Relaxed surfaces of La2NSb (P4/nmm)

Miller indices refer to the conventional cell with roughly a = 4.8 Å, c = 9.1 Å. A slab's termination, or an adsorbate's site, needn't be the most stable one. Unless it was free, the lattice is the bulk crystal's, which may come from another functional.

A (001) slab (8 La, 4 N and 4 Sb atoms), relaxed in r2SCAN+rVV10:
16
Lattice="4.7751 0 0 0 4.7751 0 0 0 31.2774" pbc="T T F"
La 1.194 1.194 7.874
Sb 3.581 3.581 8.122
N 1.194 1.194 10.068
La 3.581 1.194 10.936
La 1.194 3.581 10.936
N 3.581 3.581 11.792
Sb 1.194 1.194 13.74
La 3.581 3.581 14.051
La 1.194 1.194 17.226
Sb 3.581 3.581 17.537
N 1.194 1.194 19.485
La 3.581 1.194 20.341
La 1.194 3.581 20.341
N 3.581 3.581 21.209
Sb 1.194 1.194 23.155
La 3.581 3.581 23.404
